Relaxed structures from a DFT study of the reaction AsH3(g) → AsH2* + H* (dissociative adsorption) at the two atoms of one dimer (bare Si and bare Si) on otherwise H-covered Si(001)-2×1

They can include metastable forms and reference structures, such as a clean host or a free molecule. Learned potentials proposed many of the starting structures, and made any amorphous part.

A slab (AsH49Si112), relaxed in r2SCAN+rVV10 with the first 64 atoms held:
162
Lattice="15.3748 0 0 0 15.3748 0 0 0 27.5" pbc="T T F"
H 1.922 0.789 6
H 5.766 0.789 6
H 9.609 0.789 6
H 13.453 0.789 6
H 1.922 3.055 6
H 5.766 3.055 6
H 9.609 3.055 6
H 13.453 3.055 6
H 1.922 4.633 6
H 5.766 4.633 6
H 9.609 4.633 6
H 13.453 4.633 6
H 1.922 6.899 6
H 5.766 6.899 6
H 9.609 6.899 6
H 13.453 6.899 6
H 1.922 8.476 6
H 5.766 8.476 6
H 9.609 8.476 6
H 13.453 8.476 6
H 1.922 10.742 6
H 5.766 10.742 6
H 9.609 10.742 6
H 13.453 10.742 6
H 1.922 12.32 6
H 5.766 12.32 6
H 9.609 12.32 6
H 13.453 12.32 6
H 1.922 14.586 6
H 5.766 14.586 6
H 9.609 14.586 6
H 13.453 14.586 6
Si 1.922 1.922 6.968
Si 5.766 1.922 6.968
Si 9.609 1.922 6.968
Si 13.453 1.922 6.968
Si 1.922 5.766 6.968
Si 5.766 5.766 6.968
Si 9.609 5.766 6.968
Si 13.453 5.766 6.968
Si 1.922 9.609 6.968
Si 5.766 9.609 6.968
Si 9.609 9.609 6.968
Si 13.453 9.609 6.968
Si 1.922 13.453 6.968
Si 5.766 13.453 6.968
Si 9.609 13.453 6.968
Si 13.453 13.453 6.968
Si 0 1.922 8.327
Si 3.844 1.922 8.327
Si 7.687 1.922 8.327
Si 11.531 1.922 8.327
Si 0 5.766 8.327
Si 3.844 5.766 8.327
Si 7.687 5.766 8.327
Si 11.531 5.766 8.327
Si 0 9.609 8.327
Si 3.844 9.609 8.327
Si 7.687 9.609 8.327
Si 11.531 9.609 8.327
Si 0 13.453 8.327
Si 3.844 13.453 8.327
Si 7.687 13.453 8.327
Si 11.531 13.453 8.327
Si 3.878 0 9.685
Si 7.657 0 9.684
Si 11.565 0 9.684
Si 15.342 0 9.683
Si 3.874 3.843 9.684
Si 7.655 3.843 9.682
Si 11.567 3.842 9.683
Si 15.336 3.845 9.687
Si 3.874 7.687 9.683
Si 7.661 7.687 9.684
Si 11.568 7.687 9.685
Si 15.338 7.687 9.685
Si 3.874 11.531 9.684
Si 7.655 11.532 9.682
Si 11.567 11.532 9.683
Si 15.336 11.53 9.687
Si 1.922 0 10.958
Si 9.611 0 10.96
Si 1.919 3.844 10.958
Si 9.611 3.838 10.951
Si 1.919 7.687 10.957
Si 9.614 7.687 10.96
Si 1.919 11.53 10.958
Si 9.61 11.535 10.952
Si 5.769 0 11.127
Si 13.455 0 11.125
Si 5.766 3.84 11.122
Si 13.448 3.853 11.135
Si 5.768 7.687 11.117
Si 13.454 7.687 11.132
Si 5.765 11.534 11.122
Si 13.448 11.522 11.135
Si 1.922 1.922 12.274
Si 9.615 1.922 12.273
Si 1.916 5.767 12.275
Si 9.65 5.758 12.267
Si 1.916 9.608 12.275
Si 9.649 9.616 12.267
Si 1.922 13.453 12.274
Si 9.614 13.452 12.273
Si 5.769 1.923 12.53
Si 13.452 1.923 12.524
Si 5.761 5.767 12.517
Si 13.428 5.773 12.545
Si 5.761 9.608 12.517
Si 13.428 9.601 12.545
Si 5.769 13.452 12.53
Si 13.452 13.452 12.524
Si 7.807 5.736 13.73
Si 7.806 9.639 13.731
Si 0.108 1.922 13.766
Si 3.736 1.921 13.766
Si 7.802 1.922 13.769
Si 11.425 1.929 13.768
Si 0.1 5.768 13.766
Si 3.734 5.763 13.764
Si 11.408 5.852 13.813
Si 11.408 9.522 13.813
Si 0.099 9.607 13.766
Si 3.734 9.611 13.765
Si 11.425 13.445 13.768
Si 0.108 13.452 13.766
Si 3.735 13.454 13.767
Si 7.802 13.452 13.769
Si 8.657 7.688 14.74
Si 0.717 0 14.985
Si 3.125 0 14.987
Si 8.415 0 14.988
Si 10.823 -0.001 14.983
Si 0.714 3.846 14.984
Si 3.122 3.843 14.984
Si 8.439 3.842 14.98
Si 10.848 3.871 14.972
Si 0.712 7.687 14.988
Si 3.12 7.687 14.978
Si 0.714 11.528 14.985
Si 3.122 11.532 14.984
Si 8.439 11.532 14.981
Si 10.848 11.503 14.972
Si 10.989 7.687 15.295
H 0.184 0 16.381
H 3.661 0.001 16.381
H 7.878 0 16.382
H 11.353 0 16.379
H 0.185 3.843 16.381
H 3.66 3.846 16.379
H 11.352 3.841 16.378
H 7.884 3.866 16.37
H 0.192 7.687 16.388
H 3.659 7.688 16.376
H 0.185 11.531 16.381
H 3.661 11.528 16.379
H 7.884 11.507 16.371
H 11.355 11.534 16.378
As 7.606 7.684 16.931
H 6.106 7.683 17.066
H 7.962 6.536 17.825
H 7.96 8.834 17.824

A slab (AsH49Si112), relaxed in r2SCAN+rVV10 with the first 64 atoms held:
162
Lattice="15.3748 0 0 0 15.3748 0 0 0 27.5" pbc="T T F"
H 1.922 0.789 6
H 5.766 0.789 6
H 9.609 0.789 6
H 13.453 0.789 6
H 1.922 3.055 6
H 5.766 3.055 6
H 9.609 3.055 6
H 13.453 3.055 6
H 1.922 4.633 6
H 5.766 4.633 6
H 9.609 4.633 6
H 13.453 4.633 6
H 1.922 6.899 6
H 5.766 6.899 6
H 9.609 6.899 6
H 13.453 6.899 6
H 1.922 8.476 6
H 5.766 8.476 6
H 9.609 8.476 6
H 13.453 8.476 6
H 1.922 10.742 6
H 5.766 10.742 6
H 9.609 10.742 6
H 13.453 10.742 6
H 1.922 12.32 6
H 5.766 12.32 6
H 9.609 12.32 6
H 13.453 12.32 6
H 1.922 14.586 6
H 5.766 14.586 6
H 9.609 14.586 6
H 13.453 14.586 6
Si 1.922 1.922 6.968
Si 5.766 1.922 6.968
Si 9.609 1.922 6.968
Si 13.453 1.922 6.968
Si 1.922 5.766 6.968
Si 5.766 5.766 6.968
Si 9.609 5.766 6.968
Si 13.453 5.766 6.968
Si 1.922 9.609 6.968
Si 5.766 9.609 6.968
Si 9.609 9.609 6.968
Si 13.453 9.609 6.968
Si 1.922 13.453 6.968
Si 5.766 13.453 6.968
Si 9.609 13.453 6.968
Si 13.453 13.453 6.968
Si 0 1.922 8.327
Si 3.844 1.922 8.327
Si 7.687 1.922 8.327
Si 11.531 1.922 8.327
Si 0 5.766 8.327
Si 3.844 5.766 8.327
Si 7.687 5.766 8.327
Si 11.531 5.766 8.327
Si 0 9.609 8.327
Si 3.844 9.609 8.327
Si 7.687 9.609 8.327
Si 11.531 9.609 8.327
Si 0 13.453 8.327
Si 3.844 13.453 8.327
Si 7.687 13.453 8.327
Si 11.531 13.453 8.327
Si 3.878 0 9.686
Si 7.656 0 9.685
Si 11.564 0 9.685
Si 15.343 0 9.683
Si 3.874 3.844 9.685
Si 7.649 3.842 9.68
Si 11.565 3.842 9.681
Si 15.337 3.846 9.688
Si 3.875 7.687 9.684
Si 7.662 7.687 9.685
Si 11.571 7.687 9.683
Si 15.341 7.687 9.686
Si 3.874 11.531 9.685
Si 7.649 11.533 9.68
Si 11.566 11.533 9.68
Si 15.338 11.529 9.688
Si 9.606 3.832 10.943
Si 9.606 11.543 10.942
Si 1.923 0 10.959
Si 9.61 0 10.961
Si 1.92 3.845 10.96
Si 1.922 7.687 10.96
Si 9.619 7.687 10.958
Si 1.92 11.529 10.96
Si 5.769 0 11.129
Si 13.455 0 11.124
Si 5.764 3.842 11.127
Si 13.447 3.85 11.134
Si 5.769 7.687 11.12
Si 13.456 7.687 11.132
Si 5.764 11.532 11.126
Si 13.447 11.525 11.134
Si 1.922 1.922 12.275
Si 9.612 1.923 12.273
Si 1.92 5.766 12.278
Si 9.649 5.752 12.258
Si 1.921 9.608 12.279
Si 9.651 9.624 12.256
Si 1.922 13.452 12.275
Si 9.613 13.452 12.273
Si 5.768 1.923 12.533
Si 13.453 1.922 12.525
Si 5.762 5.77 12.525
Si 13.433 5.771 12.543
Si 5.762 9.604 12.524
Si 13.434 9.604 12.542
Si 5.769 13.451 12.533
Si 13.453 13.453 12.525
Si 7.809 5.732 13.739
Si 7.811 9.643 13.735
Si 0.109 1.922 13.768
Si 3.735 1.921 13.769
Si 7.802 1.924 13.771
Si 11.425 1.927 13.766
Si 0.1 5.765 13.765
Si 3.733 5.766 13.777
Si 11.407 5.83 13.803
Si 11.408 9.546 13.803
Si 0.101 9.609 13.765
Si 3.734 9.608 13.777
Si 11.426 13.448 13.766
Si 0.109 13.452 13.768
Si 3.735 13.453 13.769
Si 7.802 13.45 13.772
Si 8.738 7.688 14.623
Si 0.717 0 14.987
Si 3.125 0 14.989
Si 8.414 0 14.988
Si 10.822 0 14.982
Si 0.714 3.846 14.987
Si 3.123 3.841 14.99
Si 8.441 3.84 14.989
Si 10.847 3.862 14.98
Si 0.699 7.687 14.985
Si 3.102 7.687 14.99
Si 0.714 11.529 14.987
Si 3.123 11.533 14.99
Si 8.441 11.533 14.988
Si 10.848 11.513 14.98
Si 10.998 7.688 15.247
H 6.115 8.75 16.301
H 0.183 -0.001 16.381
H 3.661 0 16.382
H 7.879 0 16.382
H 11.355 0 16.377
H 0.182 3.844 16.382
H 3.659 3.843 16.385
H 11.361 3.84 16.383
H 7.882 3.875 16.375
H 6.153 6.577 16.403
H 0.173 7.687 16.382
H 3.607 7.686 16.397
H 0.182 11.53 16.382
H 3.66 11.532 16.385
H 7.881 11.495 16.374
H 11.361 11.535 16.382
H 8.041 7.707 16.566
As 6.649 7.716 17.274

A slab (AsH49Si112), relaxed in r2SCAN+rVV10 with the first 64 atoms held:
162
Lattice="15.3748 0 0 0 15.3748 0 0 0 27.5" pbc="T T F"
H 1.922 0.789 6
H 5.766 0.789 6
H 9.609 0.789 6
H 13.453 0.789 6
H 1.922 3.055 6
H 5.766 3.055 6
H 9.609 3.055 6
H 13.453 3.055 6
H 1.922 4.633 6
H 5.766 4.633 6
H 9.609 4.633 6
H 13.453 4.633 6
H 1.922 6.899 6
H 5.766 6.899 6
H 9.609 6.899 6
H 13.453 6.899 6
H 1.922 8.476 6
H 5.766 8.476 6
H 9.609 8.476 6
H 13.453 8.476 6
H 1.922 10.742 6
H 5.766 10.742 6
H 9.609 10.742 6
H 13.453 10.742 6
H 1.922 12.32 6
H 5.766 12.32 6
H 9.609 12.32 6
H 13.453 12.32 6
H 1.922 14.586 6
H 5.766 14.586 6
H 9.609 14.586 6
H 13.453 14.586 6
Si 1.922 1.922 6.968
Si 5.766 1.922 6.968
Si 9.609 1.922 6.968
Si 13.453 1.922 6.968
Si 1.922 5.766 6.968
Si 5.766 5.766 6.968
Si 9.609 5.766 6.968
Si 13.453 5.766 6.968
Si 1.922 9.609 6.968
Si 5.766 9.609 6.968
Si 9.609 9.609 6.968
Si 13.453 9.609 6.968
Si 1.922 13.453 6.968
Si 5.766 13.453 6.968
Si 9.609 13.453 6.968
Si 13.453 13.453 6.968
Si 0 1.922 8.327
Si 3.844 1.922 8.327
Si 7.687 1.922 8.327
Si 11.531 1.922 8.327
Si 0 5.766 8.327
Si 3.844 5.766 8.327
Si 7.687 5.766 8.327
Si 11.531 5.766 8.327
Si 0 9.609 8.327
Si 3.844 9.609 8.327
Si 7.687 9.609 8.327
Si 11.531 9.609 8.327
Si 0 13.453 8.327
Si 3.844 13.453 8.327
Si 7.687 13.453 8.327
Si 11.531 13.453 8.327
Si 3.878 0 9.685
Si 7.657 0 9.685
Si 11.565 0 9.684
Si 15.343 0 9.683
Si 3.872 3.843 9.684
Si 7.649 3.842 9.679
Si 11.565 3.843 9.683
Si 15.336 3.846 9.688
Si 3.875 7.687 9.684
Si 7.663 7.687 9.685
Si 11.571 7.687 9.684
Si 15.34 7.687 9.686
Si 3.874 11.531 9.684
Si 7.651 11.533 9.679
Si 11.567 11.532 9.682
Si 15.337 11.529 9.688
Si 9.604 3.835 10.946
Si 9.606 11.542 10.944
Si 1.923 -0.001 10.958
Si 9.611 0.002 10.959
Si 1.918 3.844 10.959
Si 1.922 7.687 10.96
Si 9.618 7.69 10.96
Si 1.92 11.529 10.96
Si 5.769 0 11.127
Si 13.456 0 11.124
Si 5.763 3.839 11.123
Si 13.447 3.852 11.137
Si 5.77 7.687 11.119
Si 13.456 7.687 11.134
Si 5.765 11.533 11.124
Si 13.448 11.522 11.136
Si 1.921 1.921 12.273
Si 9.612 1.924 12.273
Si 1.92 5.765 12.276
Si 9.651 5.757 12.263
Si 1.921 9.607 12.278
Si 9.649 9.624 12.263
Si 1.923 13.451 12.275
Si 9.615 13.454 12.27
Si 5.768 1.922 12.531
Si 13.453 1.921 12.525
Si 5.759 5.767 12.518
Si 13.435 5.773 12.548
Si 5.763 9.606 12.521
Si 13.436 9.601 12.548
Si 5.769 13.452 12.53
Si 13.455 13.453 12.525
Si 7.802 5.725 13.736
Si 7.805 9.644 13.742
Si 0.109 1.921 13.767
Si 3.735 1.919 13.766
Si 7.802 1.923 13.771
Si 11.425 1.928 13.766
Si 0.105 5.767 13.769
Si 3.735 5.762 13.77
Si 11.409 5.833 13.809
Si 11.408 9.542 13.808
Si 0.106 9.605 13.77
Si 3.737 9.608 13.772
Si 11.427 13.449 13.765
Si 0.11 13.451 13.768
Si 3.737 13.452 13.768
Si 7.804 13.453 13.764
Si 8.725 7.685 14.628
Si 0.718 -0.001 14.986
Si 3.126 -0.001 14.987
Si 8.413 -0.001 14.986
Si 10.821 0 14.981
Si 0.715 3.844 14.986
Si 3.123 3.839 14.987
Si 8.44 3.838 14.99
Si 10.846 3.862 14.981
Si 0.717 7.685 14.991
Si 3.125 7.684 14.987
Si 0.718 11.528 14.988
Si 3.127 11.531 14.988
Si 8.441 11.54 14.985
Si 10.848 11.514 14.979
Si 10.983 7.687 15.252
H 7.691 7.277 16.34
H 0.185 -0.001 16.381
H 3.663 0 16.38
H 11.354 0.001 16.376
H 0.184 3.841 16.382
H 3.657 3.833 16.381
H 11.358 3.838 16.384
H 7.88 3.877 16.375
H 0.192 7.685 16.388
H 3.66 7.679 16.383
H 0.188 11.531 16.384
H 3.666 11.529 16.382
H 7.882 11.522 16.37
H 11.358 11.54 16.382
H 7.877 15.371 16.38
H 6.218 8.9 16.566
As 7.02 8.038 17.523
H 8.148 9.052 17.563
